Relaxed structures from a DFT study of these cases, among others:
- the reaction Ba(acac)* + F* + Hacac(g) → Ba(acac)2* + HF(g) at a top Ba atom (originally bonded to 7 F) on BaF2(111)
- the reaction Ba(acac)2* → Ba vacancy + Ba(acac)2(g) at a top Ba atom (originally bonded to 7 F) on BaF2(111)
- the reaction Ba* + 2 F* → Ba vacancy + BaF2(g) at a top Ba atom (originally bonded to 7 F) on BaF2(111)
- the reaction Ba* + 2 F* + 2 Hacac(g) → Ba vacancy + Ba(acac)2(g) + 2 HF(g) at a top Ba atom (originally bonded to 7 F) on BaF2(111)
- the etch reaction BaF2(s) + 2 Hacac(g) → Ba(acac)2(g) + 2 HF(g) of bulk BaF2 (Fm-3m)
- the reaction Ba(acac)* + F* + Sn(acac)2(g) → Ba(acac)2* + SnF(acac)(g) at a top Ba atom (originally bonded to 7 F) on BaF2(111)
- the reaction Ba* + 2 F* + 2 Sn(acac)2(g) → Ba vacancy + Ba(acac)2(g) + 2 SnF(acac)(g) at a top Ba atom (originally bonded to 7 F) on BaF2(111)
- a top Ba atom (originally bonded to 7 F) carrying 1 acac (the surface has 1 F fewer) on BaF2(111)

They can include metastable forms and reference structures, such as a clean host or a free molecule. Learned potentials proposed many of the starting structures, and made any amorphous part.

A slab (Ba27C10F52H14O4), relaxed in r2SCAN+rVV10 with the first 18 atoms held:
107
Lattice="13.0726 0 0 6.5363 11.3212 0 0 0 27.5" pbc="T T F"
F 0 -0.001 6
F 4.357 -0.001 6
F 8.715 -0.001 6
F 2.179 3.773 6
F 6.536 3.773 6.001
F 10.894 3.773 6.001
F 4.357 7.547 6.001
F 8.715 7.547 6.001
F 13.072 7.547 6
Ba 4.357 2.515 6.801
Ba 8.715 2.515 6.802
Ba 13.072 2.515 6.801
Ba 6.536 6.289 6.801
Ba 10.893 6.289 6.801
Ba 15.251 6.289 6.801
Ba 8.715 10.063 6.801
Ba 13.072 10.063 6.801
Ba 17.43 10.063 6.801
F 2.178 1.259 7.71
F 6.539 1.259 7.708
F 10.891 1.259 7.716
F 4.358 5.031 7.7
F 8.713 5.028 7.722
F 13.072 5.03 7.692
F 6.534 8.803 7.708
F 10.895 8.805 7.696
F 15.252 8.805 7.702
F 4.361 2.511 9.436
F 8.717 2.517 9.447
F 13.065 2.511 9.441
F 6.539 6.282 9.441
F 10.885 6.282 9.435
F 15.252 6.287 9.429
F 8.712 10.064 9.437
F 13.078 10.07 9.43
F 17.429 10.071 9.44
Ba 6.542 1.257 10.347
Ba 4.348 5.031 10.346
Ba 13.077 5.033 10.336
Ba 6.523 8.796 10.341
Ba 10.909 8.804 10.323
Ba 15.252 8.796 10.35
Ba 2.177 1.267 10.353
Ba 10.89 1.264 10.367
Ba 8.711 5.024 10.371
F 8.722 7.557 11.23
F 10.896 11.319 11.246
F 2.185 3.766 11.28
F 6.527 3.766 11.284
F 10.886 3.79 11.304
F 4.36 7.55 11.265
F 13.066 7.553 11.25
F 6.537 11.302 11.263
F 15.25 11.312 11.279
F 4.339 5.069 12.949
F 13.13 5.054 12.91
F 2.177 1.274 13.002
F 6.545 1.271 12.997
F 10.894 1.265 13.004
F 6.525 8.727 13.019
F 15.26 8.74 12.965
F 10.907 8.809 12.969
F 8.629 5.072 13.051
Ba 8.77 7.606 13.834
Ba 6.491 3.723 13.913
Ba 10.965 3.803 13.946
Ba 13.044 7.548 13.944
Ba 6.536 11.302 13.882
Ba 10.897 11.309 13.869
Ba 15.259 11.293 13.912
Ba 15.231 3.753 13.971
Ba 17.422 7.563 13.956
F 4.357 2.433 14.702
F 13.073 2.42 14.702
F 8.72 2.533 14.692
F 10.81 6.318 14.718
F 8.725 10.067 14.703
F 13.051 10.092 14.675
F 17.458 10.084 14.708
O 6.633 6.421 15.237
O 13.558 5.344 15.576
O 15.26 7.628 15.597
O 4.023 5.293 15.668
H 8.983 5.846 16.373
C 6.828 5.906 16.392
C 4.578 4.815 16.684
C 13.499 5.595 16.813
C 15.149 7.469 16.845
H 3.746 2.9 16.978
C 8.171 6.177 17.03
C 5.917 5.1 17.079
H 8.289 7.256 17.167
H 11.545 4.978 17.348
H 16.324 9.21 17.27
H 12.734 3.675 17.351
C 3.786 3.847 17.526
C 14.225 6.606 17.468
H 2.768 4.224 17.643
C 12.573 4.721 17.626
H 17.058 7.679 17.743
C 16.114 8.236 17.714
H 6.248 4.679 18.019
H 8.285 5.692 17.998
H 4.23 3.666 18.504
H 14.15 6.653 18.547
H 12.683 4.849 18.701
H 15.765 8.349 18.74

A slab (Ba27C10F52H14O4), relaxed in r2SCAN+rVV10 with the first 18 atoms held:
107
Lattice="13.0726 0 0 6.5363 11.3212 0 0 0 27.5" pbc="T T F"
F 0 -0.001 6
F 4.357 -0.001 6
F 8.715 -0.001 6
F 2.179 3.773 6
F 6.536 3.773 6.001
F 10.894 3.773 6.001
F 4.357 7.547 6.001
F 8.715 7.547 6.001
F 13.072 7.547 6
Ba 4.357 2.515 6.801
Ba 8.715 2.515 6.802
Ba 13.072 2.515 6.801
Ba 6.536 6.289 6.801
Ba 10.893 6.289 6.801
Ba 15.251 6.289 6.801
Ba 8.715 10.063 6.801
Ba 13.072 10.063 6.801
Ba 17.43 10.063 6.801
F 2.175 1.257 7.722
F 6.537 1.259 7.696
F 10.897 1.259 7.709
F 4.356 5.031 7.692
F 8.715 5.032 7.703
F 13.073 5.028 7.716
F 6.536 8.806 7.698
F 10.891 8.804 7.709
F 15.252 8.803 7.709
F 4.349 2.511 9.434
F 8.724 2.517 9.431
F 13.075 2.516 9.447
F 6.535 6.291 9.428
F 10.901 6.284 9.44
F 15.245 6.286 9.441
F 8.712 10.069 9.441
F 13.072 10.06 9.437
F 17.429 10.067 9.436
Ba 6.544 1.271 10.323
Ba 10.897 1.262 10.348
Ba 4.362 5.035 10.337
Ba 6.533 8.797 10.345
Ba 10.881 8.797 10.342
Ba 2.172 1.258 10.371
Ba 8.708 5.036 10.351
Ba 13.078 5.024 10.367
Ba 15.259 8.799 10.352
F 4.371 0.001 11.231
F 8.716 0.001 11.246
F 2.191 3.759 11.303
F 6.539 3.765 11.251
F 10.887 3.776 11.282
F 8.72 7.548 11.264
F 13.058 7.557 11.262
F 17.427 7.555 11.28
F 19.599 11.317 11.282
F 4.408 5.07 12.912
F 6.562 8.77 12.946
F 6.547 1.266 12.97
F 10.913 1.256 12.997
F 13.083 5.027 13.004
F 8.665 5.072 12.966
F 10.822 8.834 13.017
F 15.265 8.795 13.001
F 2.175 1.163 13.05
Ba 4.438 0.017 13.837
Ba 8.708 0.007 13.87
Ba 6.524 3.748 13.947
Ba 2.241 3.818 13.949
Ba 10.876 3.793 13.912
Ba 13.058 7.556 13.881
Ba 19.546 11.304 13.912
Ba 8.726 7.534 13.957
Ba 17.402 7.538 13.968
F 4.342 2.427 14.723
F 8.73 2.483 14.673
F 13.094 2.512 14.693
F 10.927 6.304 14.704
F 15.171 6.337 14.702
F 13.086 10.068 14.703
F 17.359 10.103 14.698
O 8.881 10.088 15.239
O 4.868 5.293 15.579
O 7.696 5.635 15.596
O 6.595 8.397 15.658
H 3.053 1.066 16.389
C 8.533 10.507 16.398
C 6.453 9.117 16.673
C 5.059 5.115 16.816
C 7.505 5.617 16.844
H 17.453 9.381 16.933
C 2.909 0.201 17.046
C 7.376 10.123 17.08
H 10.431 11.069 17.199
H 16.081 5.386 17.347
H 9.598 5.724 17.288
H 3.568 3.714 17.36
C 6.298 5.245 17.469
C 5.204 8.931 17.497
C 3.843 4.739 17.629
H 5.004 7.863 17.61
C 8.654 6.069 17.711
H 8.674 7.166 17.699
H 2.54 0.55 18.008
H 7.177 10.617 18.022
H 6.304 5.155 18.548
H 18.331 9.404 18.475
H 4.007 4.782 18.705
H 8.558 5.748 18.747

A slab (Ba27C10F52H14O4), relaxed in r2SCAN+rVV10 with the first 18 atoms held:
107
Lattice="13.0726 0 0 6.5363 11.3212 0 0 0 27.5" pbc="T T F"
F 0 -0.001 6
F 4.357 -0.001 6
F 8.715 -0.001 6
F 2.179 3.773 6
F 6.536 3.773 6.001
F 10.894 3.773 6.001
F 4.357 7.547 6.001
F 8.715 7.547 6.001
F 13.072 7.547 6
Ba 4.357 2.515 6.801
Ba 8.715 2.515 6.802
Ba 13.072 2.515 6.801
Ba 6.536 6.289 6.801
Ba 10.893 6.289 6.801
Ba 15.251 6.289 6.801
Ba 8.715 10.063 6.801
Ba 13.072 10.063 6.801
Ba 17.43 10.063 6.801
F 2.177 1.258 7.689
F 6.539 1.261 7.71
F 10.892 1.257 7.72
F 4.36 5.034 7.697
F 8.712 5.03 7.721
F 13.071 5.029 7.717
F 6.532 8.803 7.721
F 10.895 8.802 7.691
F 15.254 8.807 7.693
F 4.363 2.523 9.427
F 8.719 2.519 9.439
F 13.062 2.515 9.446
F 6.541 6.289 9.44
F 10.889 6.273 9.449
F 15.246 6.29 9.435
F 8.711 10.054 9.436
F 13.077 10.071 9.428
F 17.432 10.069 9.438
Ba 2.187 1.268 10.309
Ba 4.361 5.043 10.348
Ba 10.91 8.795 10.315
Ba 15.254 8.812 10.334
Ba 6.544 1.277 10.357
Ba 10.881 1.252 10.362
Ba 8.697 5.018 10.371
Ba 13.077 5.029 10.381
Ba 6.518 8.789 10.363
F 8.714 7.553 11.245
F 6.541 11.309 11.232
F 10.9 11.314 11.205
F 8.708 0.021 11.281
F 2.197 3.767 11.261
F 6.536 3.77 11.299
F 10.861 3.753 11.298
F 13.087 7.556 11.264
F 17.419 7.564 11.275
F 2.184 1.238 12.932
F 4.444 5.085 12.932
F 10.916 8.787 12.945
F 15.302 8.892 12.93
F 6.564 1.27 13.006
F 13.018 4.99 12.997
F 10.893 1.172 13.057
F 8.644 5.066 13.054
F 6.487 8.762 13.073
Ba 0.089 0.025 13.823
Ba 8.805 7.57 13.845
Ba 10.894 11.294 13.821
Ba 8.649 0.004 13.946
Ba 2.252 3.747 13.921
Ba 10.885 3.769 13.913
Ba 13.116 7.582 13.925
Ba 6.457 3.778 14.007
Ba 17.299 7.53 13.976
F 15.171 6.204 14.385
F 4.365 2.367 14.592
F 8.702 2.516 14.736
F 13.079 2.49 14.727
F 10.91 6.301 14.725
F 8.731 10.061 14.709
F 12.991 10.123 14.7
O 6.739 6.405 15.295
O 17.653 10.119 15.251
O 4.351 4.936 15.737
O 15.287 8.608 15.746
H 7.53 8.77 16.323
H 11.988 1.078 16.419
C 6.395 6.936 16.406
C 17.385 10.563 16.42
C 4.232 5.71 16.713
C 15.234 9.324 16.771
H 15.233 6.043 16.885
C 11.861 0.18 17.036
C 7.358 7.932 17.009
C 5.197 6.688 17.081
H 13.162 9.561 17.069
C 16.228 10.27 17.146
H 19.37 11.001 17.079
H 8.325 7.444 17.171
C 16.029 5.637 17.517
C 14.013 9.191 17.648
H 2.72 4.593 17.731
H 13.836 8.135 17.863
H 11.59 0.492 18.042
H 5.005 7.265 17.976
H 7.01 8.33 17.96
H 16.099 10.776 18.093
H 16.071 6.205 18.445
H 14.085 9.747 18.581

A slab (Ba27C10F52H14O4), relaxed in r2SCAN+rVV10 with the first 18 atoms held:
107
Lattice="13.0726 0 0 6.5363 11.3212 0 0 0 27.5" pbc="T T F"
F 0 -0.001 6
F 4.357 -0.001 6
F 8.715 -0.001 6
F 2.179 3.773 6
F 6.536 3.773 6.001
F 10.894 3.773 6.001
F 4.357 7.547 6.001
F 8.715 7.547 6.001
F 13.072 7.547 6
Ba 4.357 2.515 6.801
Ba 8.715 2.515 6.802
Ba 13.072 2.515 6.801
Ba 6.536 6.289 6.801
Ba 10.893 6.289 6.801
Ba 15.251 6.289 6.801
Ba 8.715 10.063 6.801
Ba 13.072 10.063 6.801
Ba 17.43 10.063 6.801
F 2.177 1.257 7.688
F 6.539 1.26 7.71
F 10.892 1.256 7.72
F 4.36 5.034 7.697
F 8.712 5.03 7.722
F 13.071 5.029 7.717
F 6.533 8.803 7.721
F 10.895 8.801 7.691
F 15.253 8.807 7.692
F 4.363 2.522 9.427
F 8.719 2.519 9.438
F 13.062 2.514 9.445
F 6.541 6.289 9.44
F 10.889 6.273 9.447
F 15.246 6.29 9.434
F 8.711 10.054 9.435
F 13.077 10.071 9.427
F 17.433 10.069 9.437
Ba 2.187 1.267 10.309
Ba 4.361 5.042 10.347
Ba 10.911 8.794 10.313
Ba 15.254 8.812 10.333
Ba 6.544 1.276 10.356
Ba 10.881 1.252 10.362
Ba 8.698 5.018 10.37
Ba 13.078 5.029 10.38
Ba 6.518 8.789 10.362
F 8.714 7.553 11.245
F 6.541 11.308 11.232
F 10.9 11.313 11.205
F 8.709 0.02 11.281
F 2.197 3.766 11.261
F 6.537 3.769 11.299
F 10.862 3.752 11.297
F 13.087 7.555 11.262
F 17.419 7.564 11.274
F 2.185 1.237 12.932
F 4.446 5.085 12.931
F 10.916 8.787 12.945
F 15.302 8.892 12.928
F 6.565 1.27 13.006
F 13.018 4.99 12.997
F 10.893 1.171 13.056
F 8.645 5.065 13.053
F 6.488 8.762 13.074
Ba 0.089 0.024 13.823
Ba 8.806 7.569 13.843
Ba 10.895 11.293 13.821
Ba 8.65 0.002 13.945
Ba 2.254 3.746 13.92
Ba 10.886 3.769 13.914
Ba 13.117 7.583 13.923
Ba 6.458 3.778 14.007
Ba 17.3 7.529 13.974
F 15.171 6.204 14.384
F 4.366 2.367 14.592
F 8.703 2.515 14.737
F 13.081 2.49 14.728
F 10.911 6.3 14.728
F 8.731 10.061 14.709
F 12.992 10.123 14.703
O 6.74 6.404 15.294
O 17.652 10.122 15.251
O 4.35 4.937 15.739
O 15.29 8.607 15.737
H 7.526 8.775 16.319
H 11.983 1.076 16.418
C 6.396 6.937 16.404
C 17.384 10.559 16.422
C 4.232 5.713 16.713
C 15.238 9.312 16.769
H 15.23 6.036 16.883
C 11.856 0.181 17.038
C 7.358 7.936 17.005
C 5.197 6.692 17.079
H 13.169 9.564 17.085
H 19.365 11.003 17.089
H 8.326 7.451 17.164
C 16.231 10.255 17.15
C 16.029 5.64 17.518
C 14.019 9.168 17.648
H 2.726 4.597 17.742
H 13.83 8.108 17.833
H 11.578 0.497 18.042
H 5.003 7.272 17.971
H 7.01 8.333 17.957
H 16.103 10.752 18.103
H 16.068 6.218 18.44
H 14.101 9.698 18.596

A molecule (BaC10H14O4), relaxed in r2SCAN+rVV10:
29
BaC10H14O4
Ba -0.001 -0.048 0.014
O 0.675 0.253 -2.412
C 1.659 -0.078 -3.136
C 1.6 0.36 -4.579
C 2.78 -0.812 -2.709
C 3.012 -1.309 -1.413
C 4.282 -2.084 -1.162
O 2.24 -1.167 -0.421
H 0.7 -0.054 -5.038
H 1.499 1.447 -4.615
H 2.471 0.058 -5.155
H 3.539 -1.016 -3.451
H 4.921 -2.155 -2.04
H 4.833 -1.609 -0.348
H 4.022 -3.089 -0.823
O -2.163 -0.82 1.102
C -2.942 -0.381 1.998
C -4.148 -1.234 2.307
C -2.775 0.82 2.712
C -1.725 1.744 2.563
C -1.733 2.981 3.426
O -0.757 1.635 1.755
H -4.777 -0.818 3.091
H -3.813 -2.23 2.6
H -4.739 -1.356 1.397
H -3.53 1.057 3.448
H -2.575 3.017 4.115
H -1.755 3.863 2.782
H -0.8 3.026 3.991
